Relaxed structures from a DFT study of Rh on Si's site in GeSi3 (P-4m2)

They can include metastable forms and reference structures, such as a clean host or a free molecule. Learned potentials proposed many of the starting structures, and made any amorphous part.

A periodic cell (Ge12RhSi35, charge -1), relaxed in r2SCAN:
48
Lattice="-3.8855 -7.7711 -5.4926 3.8855 -7.7711 5.4926 -7.7711 3.8855 5.4926" pbc="T T T"
Ge -3.914 -7.741 -5.45
Si -5.992 -5.822 -2.727
Si -1.933 -7.596 -1.549
Si -1.957 -4.07 -1.546
Si -1.95 -11.639 -1.403
Si -5.835 -7.771 -1.411
Si -5.857 -3.872 -1.394
Ge -3.845 -7.744 -0.057
Ge -3.848 -3.911 -0.056
Ge -0.03 -11.682 0.042
Ge -7.752 -7.773 0.031
Ge -7.756 -3.84 0.078
Si -3.897 -9.689 1.381
Si -0.036 -9.701 1.371
Si -7.731 -5.828 1.425
Si -3.888 -5.83 1.394
Si -0.002 -5.831 1.382
Si -3.786 -1.961 1.365
Si 0.037 -1.958 1.361
Si -0.154 -13.599 1.553
Si -7.621 -1.937 1.577
Rh -9.719 -1.942 2.483
Si 1.896 -9.761 2.73
Si -1.962 -9.707 2.738
Si -9.692 -5.783 2.72
Si -1.939 -5.829 2.74
Si 1.929 -5.831 2.743
Si -1.883 -1.94 2.724
Si -5.817 -9.706 2.774
Si -5.8 -5.841 2.79
Si -5.649 -1.952 2.759
Si -1.957 -7.772 4.089
Si 1.927 -7.789 4.096
Si -5.795 -3.884 4.109
Si -1.942 -3.882 4.074
Si -5.801 -0.01 4.105
Si -5.829 -11.63 4.154
Si -5.826 -7.788 4.154
Ge -7.81 -3.868 5.429
Ge -7.813 -0.025 5.422
Ge -0.016 -7.767 5.5
Ge -3.866 -3.892 5.524
Ge -0.015 -3.876 5.496
Ge -3.864 -7.803 5.565
Si -3.911 -5.831 6.927
Si -0.105 -5.82 6.901
Si -3.88 -1.944 6.922
Si -1.994 -5.814 8.295

A periodic cell (Ge12RhSi35, charge -1, atomic moments summing to 1 μB), relaxed in r2SCAN:
48
Lattice="-3.8855 -7.7711 -5.4926 3.8855 -7.7711 5.4926 -7.7711 3.8855 5.4926" pbc="T T T"
Si -5.829 -5.83 -2.766
Si -1.951 -11.623 -1.416
Si -5.819 -7.758 -1.405
Si -1.936 -7.658 -1.392
Si -1.948 -4.017 -1.409
Si -5.821 -3.892 -1.41
Ge -0.006 -15.532 -0.001
Ge -3.888 -11.652 0.005
Ge -0.018 -11.66 -0.01
Ge -7.772 -7.758 -0.004
Ge -3.873 -7.768 0.01
Ge -0.011 -7.778 0.012
Ge -7.758 -3.872 -0.003
Ge -3.873 -3.885 0.002
Ge -0.013 -3.876 -0.004
Si 0.016 -13.587 1.425
Si -3.895 -9.717 1.411
Si 0.001 -9.734 1.398
Si -7.77 -5.814 1.402
Si -3.892 -5.823 1.413
Si 0.011 -5.823 1.403
Si -7.786 -1.938 1.425
Si -3.875 -1.939 1.414
Si 0.006 -1.922 1.398
Si 1.935 -9.793 2.749
Si -1.94 -9.719 2.743
Si -9.714 -5.757 2.744
Si -1.934 -5.818 2.746
Si 1.941 -5.826 2.748
Rh -9.716 -1.956 2.693
Si -5.824 -1.937 2.737
Si -5.835 -9.718 2.755
Si -5.831 -5.824 2.758
Si -1.931 -1.933 2.752
Si -5.83 -11.661 4.097
Si -5.832 -7.772 4.095
Si -1.936 -7.769 4.075
Si 1.945 -7.803 4.085
Si -5.839 -3.876 4.091
Si -1.946 -3.88 4.092
Si -5.836 0.001 4.086
Ge -3.872 -7.782 5.485
Ge 0.003 -7.777 5.494
Ge -3.898 -3.891 5.5
Si -3.896 -5.845 6.893
Si -0.011 -5.832 6.894
Si -3.888 -1.938 6.891
Si -1.953 -5.829 8.239

A periodic cell (Ge12RhSi35, charge -3), relaxed in r2SCAN:
48
Lattice="-3.8855 -7.7711 -5.4926 3.8855 -7.7711 5.4926 -7.7711 3.8855 5.4926" pbc="T T T"
Si -5.85 -5.817 -2.795
Si -1.946 -9.609 -2.726
Si -1.974 -11.593 -1.453
Si -1.948 -4.151 -1.474
Si -5.804 -7.74 -1.415
Si -1.928 -7.59 -1.371
Si -5.823 -3.9 -1.406
Ge -0.025 -15.491 0.03
Ge -0.065 -11.668 -0.023
Ge -3.856 -7.793 0.018
Ge -0.021 -7.792 0.031
Ge -7.765 -7.746 -0.002
Ge -3.841 -3.895 -0.015
Ge -0.037 -3.87 -0.024
Ge -7.742 -3.837 0.028
Si -0.004 -13.534 1.449
Si 0.003 -9.753 1.399
Si -3.911 -9.733 1.427
Si -7.768 -5.8 1.417
Si -3.894 -5.829 1.409
Si 0.031 -5.813 1.384
Si -3.845 -1.946 1.411
Si 0.03 -1.912 1.383
Si -7.77 -1.903 1.47
Rh -9.725 -2.027 2.622
Si -1.941 -9.727 2.744
Si -1.916 -5.802 2.723
Si -5.788 -1.927 2.712
Si -1.906 -1.922 2.741
Si 1.921 -9.857 2.771
Si -5.835 -9.728 2.781
Si -5.824 -5.83 2.777
Si 1.939 -5.819 2.753
Si -1.931 -7.749 4.046
Si -5.839 -11.661 4.135
Si -5.834 -7.776 4.124
Si 1.955 -7.822 4.074
Si -5.848 -3.862 4.091
Si -1.948 -3.872 4.083
Si -5.838 -0.002 4.084
Ge -3.836 -7.801 5.486
Ge 0.002 -7.781 5.488
Ge -3.904 -3.892 5.505
Ge -0.01 -3.891 5.497
Si -3.919 -5.856 6.899
Si -0.044 -5.838 6.905
Si -3.882 -1.935 6.899
Si -1.979 -5.82 8.25

A periodic cell (Ge12RhSi35, charge -2, atomic moments summing to 0.5 μB), relaxed in r2SCAN:
48
Lattice="-3.8855 -7.7711 -5.4926 3.8855 -7.7711 5.4926 -7.7711 3.8855 5.4926" pbc="T T T"
Si -5.931 -5.823 -2.756
Si -1.935 -7.582 -1.468
Si -1.95 -4.111 -1.512
Si -1.959 -11.612 -1.427
Si -5.822 -7.758 -1.407
Si -5.838 -3.885 -1.399
Ge -0.029 -15.503 0.034
Ge -0.049 -11.675 0.015
Ge -7.759 -7.758 0.021
Ge -3.848 -7.769 -0.018
Ge -0.035 -7.771 -0.02
Ge -3.843 -3.912 -0.034
Ge -0.037 -3.896 -0.049
Ge -7.748 -3.838 0.054
Si -3.906 -9.71 1.406
Si -0.013 -9.722 1.384
Si -7.749 -5.812 1.425
Si -3.892 -5.834 1.408
Si 0.016 -5.825 1.383
Si -3.81 -1.958 1.385
Si 0.032 -1.938 1.369
Si -0.1 -13.568 1.494
Si -7.68 -1.915 1.518
Rh -9.723 -1.975 2.537
Si -1.95 -9.718 2.738
Si -1.925 -5.817 2.731
Si 1.933 -5.822 2.75
Si -9.707 -5.75 2.742
Si -5.71 -1.941 2.736
Si -1.893 -1.931 2.733
Si 1.911 -9.807 2.752
Si -5.829 -9.716 2.779
Si -5.813 -5.835 2.79
Si -5.834 -11.646 4.145
Si -5.83 -7.784 4.144
Si -1.944 -7.762 4.064
Si 1.939 -7.803 4.084
Si -5.821 -3.871 4.103
Si -1.944 -3.878 4.079
Si -5.815 -0.007 4.096
Ge -3.848 -7.8 5.526
Ge -0.009 -7.777 5.492
Ge -3.884 -3.893 5.515
Ge -0.012 -3.882 5.496
Si -3.913 -5.843 6.914
Si -0.076 -5.83 6.9
Si -3.883 -1.94 6.91
Si -1.986 -5.819 8.273

A periodic cell (Ge12RhSi35, charge -2, atomic moments summing to 1.4 μB), relaxed in r2SCAN:
48
Lattice="-3.8855 -7.7711 -5.4926 3.8855 -7.7711 5.4926 -7.7711 3.8855 5.4926" pbc="T T T"
Si -5.796 -5.832 -2.78
Si -1.943 -9.694 -2.722
Rh -1.936 -5.825 -2.737
Si -1.943 -11.654 -1.414
Si -5.813 -7.756 -1.408
Si -1.938 -7.721 -1.442
Si -5.815 -3.899 -1.415
Si -1.936 -3.933 -1.439
Ge -0.015 -11.684 0.01
Ge -7.77 -7.756 -0.006
Ge -3.856 -7.782 -0.006
Ge -0.032 -7.789 -0.002
Ge -7.752 -3.859 0.008
Ge -3.857 -3.871 -0.01
Ge -0.027 -3.855 -0.002
Si 0.081 -13.612 1.443
Si -3.899 -9.721 1.41
Si 0.004 -9.735 1.403
Si -7.777 -5.814 1.405
Si -3.885 -5.823 1.388
Si 0.011 -5.82 1.373
Si -7.83 -1.94 1.449
Si -3.891 -1.939 1.42
Si 0.016 -1.92 1.412
Si -1.941 -9.722 2.743
Si -1.927 -5.819 2.731
Si 1.937 -5.828 2.737
Si -5.846 -1.931 2.734
Si -1.934 -1.927 2.747
Si -5.837 -9.721 2.761
Si 1.925 -9.732 2.767
Si -5.824 -5.826 2.752
Si -5.835 -11.666 4.107
Si -5.834 -7.768 4.099
Si -1.944 -7.765 4.069
Si 1.935 -7.778 4.077
Si -5.847 -3.873 4.087
Si -1.945 -3.88 4.082
Si -5.847 0.002 4.091
Ge -3.873 -7.793 5.501
Ge -0.005 -7.775 5.495
Ge 3.867 -7.756 5.499
Ge -3.897 -3.895 5.495
Ge -0.001 -3.893 5.497
Si -3.905 -5.842 6.9
Si -0.007 -5.837 6.903
Si -3.886 -1.939 6.887
Si -1.952 -5.828 8.244

A periodic cell (Ge12RhSi35, charge -1), relaxed in r2SCAN:
48
Lattice="-3.8855 -7.7711 -5.4926 3.8855 -7.7711 5.4926 -7.7711 3.8855 5.4926" pbc="T T T"
Rh -3.881 -5.829 -3.803
Si -5.98 -5.835 -2.907
Si -5.849 -7.741 -1.483
Si -1.911 -7.746 -1.456
Si -5.844 -3.926 -1.489
Si -1.919 -3.912 -1.452
Si -1.914 -11.674 -1.351
Ge -3.885 -7.752 -0.071
Ge -3.887 -3.91 -0.067
Ge -7.752 -7.771 -0.002
Ge -7.734 -3.894 -0.01
Ge 0.014 -15.384 0.121
Ge -0.002 -11.805 0.124
Si -3.831 -1.959 1.346
Si -3.911 -9.697 1.351
Si -0.018 -9.747 1.428
Si -7.748 -5.834 1.405
Si -3.893 -5.835 1.372
Si 0.015 -5.828 1.402
Si -7.614 -1.946 1.39
Si 0.048 -1.907 1.418
Si -9.558 -1.939 2.612
Si -5.824 -9.712 2.748
Si -1.981 -9.712 2.719
Si -1.946 -5.827 2.72
Si -5.724 -1.95 2.738
Si -1.915 -1.941 2.712
Si 1.909 -9.699 2.785
Si -9.673 -5.841 2.771
Si -5.813 -5.85 2.763
Si 1.945 -5.825 2.762
Si -5.848 -11.63 4.135
Si -5.849 -7.798 4.135
Si -1.96 -7.77 4.058
Si 1.968 -7.746 4.147
Si -5.809 -3.894 4.084
Si -1.957 -3.878 4.057
Si -5.812 -0.004 4.082
Ge -3.873 -7.77 5.503
Ge -0.029 -7.759 5.479
Ge -7.767 -3.9 5.482
Ge -3.881 -3.89 5.506
Ge -0.031 -3.889 5.474
Ge -7.761 0.012 5.48
Si -3.942 -5.83 6.916
Si -0.171 -5.82 6.886
Si -3.889 -1.943 6.901
Si -2.039 -5.812 8.275

A periodic cell (Ge12RhSi35, charge -1, atomic moments summing to 1 μB), relaxed in r2SCAN:
48
Lattice="-3.8855 -7.7711 -5.4926 3.8855 -7.7711 5.4926 -7.7711 3.8855 5.4926" pbc="T T T"
Si -5.816 -5.809 -2.762
Si -1.964 -5.811 -2.758
Si -1.94 -9.672 -2.732
Si -1.941 -11.633 -1.412
Si -5.836 -7.731 -1.397
Si -1.927 -7.741 -1.397
Si -5.842 -3.891 -1.391
Si -1.938 -3.881 -1.397
Ge -0.009 -11.757 -0.002
Ge -3.877 -11.651 0.009
Ge -7.768 -7.762 0.026
Ge -3.878 -7.753 -0.003
Ge 0.001 -7.796 0.021
Ge -7.775 -3.852 0.025
Ge -3.882 -3.857 0
Ge -0.006 -3.831 0.015
Si -0.012 -9.782 1.422
Si -3.884 -9.698 1.396
Si -7.772 -5.806 1.413
Si -3.88 -5.806 1.4
Si -0.001 -5.816 1.404
Si -7.776 -1.917 1.447
Si -3.871 -1.926 1.419
Si 0.011 -1.841 1.414
Rh 0 -13.589 1.497
Si -5.822 -9.705 2.746
Si -5.818 -5.808 2.749
Si -1.953 -9.716 2.764
Si 1.93 -9.727 2.754
Si -1.941 -5.816 2.758
Si 1.925 -5.819 2.756
Si -5.814 -1.923 2.76
Si -1.928 -1.905 2.761
Si -5.823 -11.65 4.083
Si -5.832 -7.76 4.087
Si -1.937 -7.766 4.1
Si 1.945 -7.772 4.086
Si -5.826 -3.873 4.097
Si -1.932 -3.862 4.09
Si -5.826 0.022 4.1
Ge -7.764 -11.524 5.478
Ge -3.889 -7.773 5.505
Ge 0.012 -7.759 5.505
Ge -3.881 -3.873 5.503
Si -3.903 -5.825 6.898
Si -0.001 -5.821 6.914
Si -3.897 -1.94 6.915
Si -1.954 -5.826 8.23

A periodic cell (Ge12RhSi35, charge +1), relaxed in r2SCAN:
48
Lattice="-3.8855 -7.7711 -5.4926 3.8855 -7.7711 5.4926 -7.7711 3.8855 5.4926" pbc="T T T"
Si -5.763 -5.818 -2.753
Si -2.018 -5.817 -2.784
Si -1.947 -11.645 -1.382
Si -5.809 -7.767 -1.395
Si -1.974 -7.771 -1.402
Si -5.797 -3.866 -1.396
Si -1.974 -3.862 -1.405
Ge -3.889 -11.634 0.015
Ge -7.769 -7.753 0.003
Ge -3.887 -7.761 0.026
Ge -7.753 -3.886 0
Ge -3.883 -3.869 0.028
Rh -0.012 -13.588 1.358
Si -3.879 -9.702 1.42
Si -7.77 -5.82 1.405
Si -3.884 -5.817 1.419
Si -0.003 -5.813 1.426
Si -0.013 -1.952 1.444
Si -7.796 -1.932 1.394
Si -3.901 -1.924 1.417
Si 0.002 -9.676 1.455
Si -5.829 -9.699 2.755
Si -1.945 -9.691 2.774
Si -9.709 -5.815 2.75
Si -5.832 -5.806 2.755
Si -1.944 -5.812 2.766
Si -5.848 -1.93 2.759
Si -1.96 -1.936 2.768
Si -5.807 -11.637 4.095
Si -5.808 -7.759 4.098
Si -1.942 -7.75 4.112
Si 1.934 -7.744 4.116
Si -5.829 -3.872 4.097
Si -1.948 -3.874 4.109
Si -5.824 0.014 4.09
Ge -3.881 -7.755 5.512
Ge -0.005 -7.758 5.513
Ge -7.757 -7.706 5.502
Ge -7.782 -3.855 5.474
Ge -3.891 -3.869 5.508
Ge -7.779 -0.001 5.467
Ge -7.757 3.854 5.497
Si -3.874 -5.811 6.901
Si 0.033 -5.808 6.894
Si -3.881 -1.928 6.899
Si -1.925 -5.819 8.247
Si -5.82 -1.924 8.246
Si -5.808 -5.81 8.254

A periodic cell (Ge12RhSi35, charge -3), relaxed in r2SCAN:
48
Lattice="-3.8855 -7.7711 -5.4926 3.8855 -7.7711 5.4926 -7.7711 3.8855 5.4926" pbc="T T T"
Si -5.849 -5.819 -2.794
Si -1.923 -9.672 -2.708
Si -1.916 -11.652 -1.416
Si -5.842 -7.717 -1.421
Si -1.884 -7.715 -1.411
Si -5.861 -3.933 -1.41
Si -1.9 -3.919 -1.394
Ge -0.01 -11.876 0.02
Ge -7.747 -7.769 0.027
Ge -3.864 -7.757 -0.044
Ge 0.019 -7.831 0.04
Ge -3.875 -3.881 -0.03
Ge -7.764 -3.848 0.036
Ge 0.009 -3.82 0.042
Si -0.003 -9.844 1.399
Si -3.877 -9.708 1.362
Si -7.76 -5.811 1.421
Si -3.871 -5.822 1.387
Si 0.02 -5.83 1.392
Si -3.835 -1.947 1.402
Si 0.051 -1.808 1.404
Si -7.731 -1.917 1.467
Rh 0.027 -13.614 1.592
Si -5.799 -9.721 2.732
Si -1.948 -9.749 2.742
Si -1.927 -5.836 2.745
Si -9.661 -1.92 2.735
Si -1.895 -1.907 2.746
Si 1.921 -9.759 2.759
Si -5.799 -5.827 2.753
Si 1.932 -5.84 2.752
Si -5.769 -1.933 2.752
Si -5.822 -11.662 4.078
Si -5.841 -7.784 4.09
Si -1.93 -7.795 4.083
Si 1.977 -7.796 4.071
Si -5.809 -3.885 4.094
Si -1.919 -3.873 4.074
Si -5.814 0.01 4.103
Ge -7.751 -11.441 5.486
Ge -3.88 -7.791 5.502
Ge 0.029 -7.774 5.484
Ge -3.869 -3.893 5.506
Ge 0.019 -3.913 5.492
Si -0.026 -5.85 6.916
Si -3.907 -5.846 6.906
Si -3.887 -1.955 6.912
Si -1.959 -5.841 8.224

A periodic cell (Ge12RhSi35, charge -2, atomic moments summing to 0.5 μB), relaxed in r2SCAN:
48
Lattice="-3.8855 -7.7711 -5.4926 3.8855 -7.7711 5.4926 -7.7711 3.8855 5.4926" pbc="T T T"
Rh -3.878 -5.825 -3.829
Si -5.937 -5.842 -2.84
Si -1.918 -9.699 -2.712
Si -5.858 -3.934 -1.452
Si -1.921 -11.661 -1.379
Si -5.858 -7.737 -1.443
Si -1.901 -7.73 -1.432
Si -1.912 -3.915 -1.423
Ge -3.881 -7.755 -0.058
Ge -3.887 -3.896 -0.052
Ge -7.759 -7.774 0.022
Ge 0.005 -7.81 0.02
Ge -7.753 -3.87 0.013
Ge 0.004 -3.845 0.018
Ge 0.009 -15.343 0.074
Ge -0.007 -11.844 0.075
Si -0.012 -9.795 1.417
Si -3.9 -9.704 1.357
Si -7.761 -5.821 1.415
Si -3.888 -5.828 1.376
Si 0.012 -5.829 1.4
Si -3.837 -1.954 1.375
Si -7.67 -1.932 1.427
Si 0.045 -1.855 1.413
Si -5.817 -9.714 2.742
Si -1.97 -9.733 2.73
Si -1.943 -5.833 2.732
Si -9.6 -1.931 2.676
Si -5.749 -1.939 2.747
Si -1.911 -1.927 2.731
Si 1.911 -9.723 2.779
Si -5.81 -5.835 2.756
Si 1.931 -5.83 2.764
Si -5.845 -11.639 4.113
Si -5.851 -7.785 4.111
Si -1.952 -7.783 4.069
Si 1.966 -7.765 4.119
Si -5.816 -3.887 4.092
Si -1.947 -3.878 4.067
Si -5.819 0.005 4.097
Ge -3.882 -7.78 5.501
Ge -0.012 -7.768 5.484
Ge -3.883 -3.892 5.509
Ge -0.015 -3.903 5.485
Si -3.933 -5.838 6.913
Si -0.114 -5.836 6.905
Si -3.896 -1.95 6.913
Si -2.012 -5.821 8.257

A periodic cell (Ge12RhSi35, atomic moments summing to 0.5 μB), relaxed in r2SCAN:
48
Lattice="-3.8855 -7.7711 -5.4926 3.8855 -7.7711 5.4926 -7.7711 3.8855 5.4926" pbc="T T T"
Ge -3.867 -7.7 -5.436
Si -5.881 -5.83 -2.822
Si -1.925 -11.662 -1.37
Si -5.829 -7.755 -1.435
Si -1.945 -7.764 -1.429
Si -5.822 -3.907 -1.435
Si -1.948 -3.898 -1.429
Ge -7.76 -7.772 0.005
Ge -3.885 -7.765 -0.02
Ge -7.75 -3.892 -0.001
Ge -3.883 -3.892 -0.02
Ge 0.011 -11.713 0.064
Si -3.896 -9.707 1.39
Si -0.016 -9.727 1.448
Si -7.757 -5.832 1.406
Si -3.884 -5.83 1.394
Si 0.007 -5.83 1.412
Si -3.859 -1.95 1.389
Si -7.704 -1.945 1.405
Si 0.02 -1.924 1.43
Rh -0.004 -13.602 1.518
Si -1.942 -5.826 2.745
Si -9.674 -1.944 2.658
Si -1.931 -1.94 2.745
Si -5.827 -9.714 2.754
Si -1.969 -9.71 2.757
Si 1.929 -9.708 2.776
Si -9.689 -5.83 2.758
Si -5.817 -5.834 2.756
Si 1.947 -5.824 2.76
Si -5.779 -1.947 2.752
Si -5.828 -11.647 4.109
Si -5.827 -7.782 4.112
Si -1.945 -7.765 4.09
Si 1.956 -7.755 4.128
Si -5.818 -3.892 4.09
Si -1.946 -3.882 4.084
Si -5.818 -0.001 4.086
Ge -3.877 -7.774 5.509
Ge -0.007 -7.769 5.5
Ge -7.775 -3.894 5.479
Ge -3.883 -3.888 5.506
Ge -0.009 -3.884 5.494
Ge -7.771 0.004 5.474
Si -3.918 -5.83 6.909
Si -0.073 -5.823 6.896
Si -3.886 -1.946 6.904
Si -1.991 -5.825 8.256

A periodic cell (Ge24RhSi71, charge -1), relaxed in r2SCAN:
96
Lattice="7.7711 0 -10.9852 3.8855 11.6566 -5.4926 7.7711 3.8855 10.9852" pbc="T T T"
Si 9.703 5.812 -13.692
Si 9.743 9.721 -13.721
Si 13.625 11.851 -12.54
Si 9.706 7.775 -12.378
Si 9.701 11.669 -12.382
Ge 11.709 11.682 -11.06
Ge 11.665 7.77 -10.998
Ge 7.757 0.06 -10.927
Si 7.755 5.821 -9.587
Si 11.637 5.814 -9.601
Si 7.757 9.718 -9.567
Si 11.667 9.734 -9.624
Si 15.552 13.598 -9.607
Si 7.606 1.979 -9.433
Rh 9.714 1.945 -8.53
Si 9.7 5.758 -8.256
Si 9.727 9.696 -8.262
Si 13.605 9.716 -8.27
Si 5.823 9.736 -8.201
Si 9.685 3.689 -7.045
Si 5.794 3.884 -6.879
Si 9.711 7.73 -6.921
Si 5.821 7.772 -6.888
Si 13.597 7.774 -6.915
Si 9.727 11.645 -6.914
Si 13.616 11.653 -6.92
Si 5.828 11.682 -6.839
Ge 11.605 3.846 -5.571
Ge 7.796 3.858 -5.55
Ge 3.877 0.002 -5.481
Ge 3.881 7.777 -5.477
Ge 7.776 7.764 -5.501
Ge 11.652 7.759 -5.516
Ge 7.809 11.685 -5.472
Ge 11.677 11.651 -5.518
Ge 15.548 11.651 -5.491
Si 3.877 1.947 -4.079
Si 7.763 1.934 -4.118
Si 3.867 5.834 -4.066
Si 7.773 5.804 -4.124
Si 11.648 5.795 -4.14
Si 3.902 9.734 -4.09
Si 7.782 9.717 -4.11
Si 11.656 9.707 -4.112
Si 15.542 9.707 -4.079
Si 11.766 13.593 -4.115
Si 15.594 13.6 -4.095
Si 5.834 1.941 -2.754
Si 9.714 1.938 -2.777
Si 5.834 5.836 -2.757
Si 9.716 5.82 -2.781
Si 13.581 5.818 -2.767
Si 9.72 9.722 -2.761
Si 13.589 9.713 -2.753
Si 5.847 9.779 -2.76
Si 13.669 13.601 -2.754
Si 1.94 1.946 -2.721
Si 9.885 13.592 -2.748
Si 5.823 3.885 -1.402
Si 9.717 3.88 -1.434
Si 13.603 3.894 -1.397
Si 5.834 7.804 -1.426
Si 9.71 7.769 -1.435
Si 13.581 7.763 -1.42
Si 9.745 11.659 -1.401
Si 13.602 11.659 -1.408
Si 1.929 3.864 -1.346
Ge 7.746 11.682 -0.067
Ge 3.894 3.829 0.045
Ge 7.783 3.884 -0.017
Ge 11.646 3.887 -0.009
Ge 15.496 7.74 0.031
Ge 7.771 7.776 -0.02
Ge 11.636 7.769 -0.014
Ge 11.671 11.651 0.018
Ge 15.531 11.66 0.012
Si 7.715 5.829 1.386
Si 11.541 5.829 1.389
Si 7.769 9.736 1.36
Si 11.655 9.703 1.407
Si 11.662 13.605 1.416
Si 4.046 1.908 1.537
Si 5.794 5.819 2.743
Si 9.633 5.834 2.741
Si 9.7 9.724 2.731
Si 9.71 13.606 2.748
Si 13.421 5.837 2.758
Si 13.591 9.71 2.756
Si 5.838 3.872 4.087
Si 9.71 3.888 4.086
Si 9.696 7.781 4.083
Si 9.717 11.66 4.088
Ge 7.773 3.892 5.501
Ge 7.761 7.772 5.493
Ge 11.629 7.784 5.51
Si 7.774 5.831 6.906

A periodic cell (Ge24RhSi71, charge +1), relaxed in r2SCAN:
96
Lattice="7.7711 0 -10.9852 3.8855 11.6566 -5.4926 7.7711 3.8855 10.9852" pbc="T T T"
Si 9.711 7.773 -12.393
Si 9.71 11.653 -12.391
Si 13.604 11.677 -12.409
Ge 7.78 3.89 -10.987
Ge 11.653 7.775 -10.993
Ge 11.652 11.675 -10.996
Si 7.799 1.948 -9.56
Si 7.764 5.833 -9.59
Si 11.66 5.833 -9.585
Si 7.768 9.712 -9.589
Si 11.662 9.717 -9.587
Si 15.547 13.603 -9.575
Si 9.71 5.825 -8.26
Si 5.835 1.944 -8.224
Rh 9.714 1.941 -8.24
Si 5.829 9.712 -8.242
Si 9.707 9.714 -8.248
Si 13.597 9.718 -8.241
Si 5.823 3.89 -6.897
Si 9.715 3.859 -6.923
Si 5.823 7.771 -6.901
Si 9.717 7.766 -6.893
Si 13.602 7.77 -6.903
Si 5.828 11.658 -6.903
Si 9.719 11.66 -6.894
Si 13.599 11.658 -6.898
Ge 7.766 3.874 -5.501
Ge 11.664 3.872 -5.504
Ge 7.766 7.766 -5.503
Ge 11.661 7.771 -5.499
Ge 7.757 11.646 -5.489
Ge 11.658 11.648 -5.491
Ge 3.9 11.656 -5.486
Ge 15.54 11.655 -5.495
Si 3.88 1.944 -4.098
Si 7.773 1.945 -4.085
Si 3.882 5.831 -4.096
Si 7.775 5.83 -4.093
Si 11.648 5.83 -4.097
Si 3.88 9.71 -4.094
Si 7.777 9.704 -4.091
Si 11.661 9.705 -4.085
Si 15.545 9.713 -4.093
Si 11.65 13.597 -4.104
Si 15.533 13.591 -4.089
Si 5.819 1.942 -2.751
Si 5.818 5.824 -2.75
Si 13.604 5.82 -2.759
Si 5.827 9.718 -2.766
Si 17.48 13.6 -2.751
Si 9.717 1.944 -2.745
Si 9.713 5.823 -2.749
Si 9.717 9.712 -2.749
Si 13.609 9.711 -2.744
Si 13.588 13.602 -2.746
Si 1.942 3.886 -1.41
Si 5.831 3.878 -1.397
Si 9.717 3.884 -1.403
Si 13.595 3.894 -1.399
Si 5.831 7.773 -1.401
Si 9.718 7.769 -1.41
Si 13.589 7.758 -1.409
Si 9.718 11.654 -1.407
Si 13.595 11.657 -1.41
Ge 3.869 3.889 0.006
Ge 7.773 3.89 0.001
Ge 11.658 3.879 0.007
Ge 7.776 7.772 -0.008
Ge 11.657 7.773 0.001
Ge 7.78 11.672 -0.005
Ge 11.659 11.655 -0.002
Ge 15.539 11.659 -0.01
Si 3.86 1.938 1.421
Si 7.781 5.832 1.401
Si 11.665 5.828 1.393
Si 7.762 9.709 1.396
Si 11.656 9.715 1.401
Si 11.658 13.596 1.4
Si 5.834 5.83 2.74
Si 9.725 5.831 2.748
Si 9.712 9.72 2.736
Si 13.599 9.715 2.744
Si 5.823 1.943 2.756
Si 9.726 13.603 2.752
Si 5.834 3.889 4.083
Si 9.711 3.888 4.087
Si 9.707 7.776 4.082
Si 9.709 11.657 4.085
Ge 7.772 3.882 5.494
Ge 11.653 3.886 5.49
Ge 7.769 7.773 5.489
Ge 11.649 7.775 5.488
Ge 11.653 11.657 5.484
Si 7.774 5.828 6.886
Si 9.712 5.83 8.235
Si 9.714 9.718 8.236

A periodic cell (Ge24RhSi71, atomic moments summing to 0.5 μB), relaxed in r2SCAN:
96
Lattice="7.7711 0 -10.9852 3.8855 11.6566 -5.4926 7.7711 3.8855 10.9852" pbc="T T T"
Si 9.709 5.824 -13.718
Si 9.731 9.72 -13.73
Si 13.617 11.766 -12.469
Si 9.71 7.774 -12.389
Si 9.707 11.663 -12.39
Ge 7.772 0.027 -10.958
Ge 11.659 7.772 -10.997
Ge 11.68 11.674 -11.028
Si 7.76 5.832 -9.591
Si 11.649 5.821 -9.597
Si 7.763 9.717 -9.584
Si 11.664 9.723 -9.604
Si 15.549 13.602 -9.593
Si 7.696 1.967 -9.509
Rh 9.72 1.946 -8.383
Si 9.705 5.789 -8.261
Si 9.715 9.702 -8.257
Si 13.602 9.716 -8.257
Si 5.826 9.727 -8.228
Si 9.69 3.777 -6.975
Si 5.808 3.891 -6.89
Si 9.713 7.745 -6.91
Si 5.825 7.775 -6.898
Si 13.6 7.771 -6.91
Si 5.827 11.67 -6.876
Si 9.727 11.65 -6.91
Si 13.609 11.655 -6.911
Ge 7.774 3.869 -5.52
Ge 11.635 3.86 -5.541
Ge 7.771 7.766 -5.504
Ge 11.656 7.765 -5.51
Ge 7.785 11.657 -5.492
Ge 11.669 11.652 -5.507
Ge 15.546 11.655 -5.495
Si 3.879 1.947 -4.093
Si 7.769 1.937 -4.103
Si 3.875 5.836 -4.085
Si 7.772 5.82 -4.108
Si 11.647 5.813 -4.121
Si 3.896 9.722 -4.094
Si 7.777 9.71 -4.101
Si 11.659 9.708 -4.103
Si 15.544 9.711 -4.09
Si 11.712 13.594 -4.108
Si 15.569 13.598 -4.094
Si 5.827 1.942 -2.755
Si 9.716 1.941 -2.762
Si 5.825 5.835 -2.754
Si 9.714 5.822 -2.767
Si 13.591 5.822 -2.764
Si 9.719 9.714 -2.759
Si 13.599 9.713 -2.753
Si 5.838 9.751 -2.759
Si 13.634 13.603 -2.753
Si 1.941 1.945 -2.74
Si 9.797 13.594 -2.749
Si 1.932 3.877 -1.385
Si 5.83 3.884 -1.404
Si 9.719 3.883 -1.421
Si 13.596 3.896 -1.401
Si 5.834 7.79 -1.411
Si 9.716 7.768 -1.424
Si 13.583 7.763 -1.417
Si 9.733 11.654 -1.41
Si 13.598 11.659 -1.413
Ge 3.879 3.861 0.015
Ge 7.78 3.883 -0.011
Ge 11.651 3.886 -0.002
Ge 7.777 7.772 -0.013
Ge 11.647 7.769 -0.007
Ge 15.522 7.764 0.009
Ge 7.769 11.675 -0.035
Ge 11.664 11.652 0.005
Ge 15.535 11.662 -0.005
Si 7.746 5.827 1.389
Si 11.603 5.829 1.393
Si 7.767 9.722 1.378
Si 11.656 9.709 1.402
Si 11.661 13.6 1.402
Si 3.968 1.917 1.455
Si 5.813 5.824 2.739
Si 9.676 5.834 2.742
Si 9.708 9.722 2.732
Si 13.595 9.716 2.747
Si 9.72 13.606 2.746
Si 13.516 5.837 2.756
Si 5.835 3.88 4.08
Si 9.709 3.889 4.083
Si 9.702 7.779 4.081
Si 9.713 11.66 4.083
Ge 7.771 3.888 5.494
Ge 11.65 3.889 5.492
Ge 7.765 7.772 5.489
Ge 11.639 7.782 5.496
Ge 11.655 11.663 5.491
Si 7.772 5.829 6.894
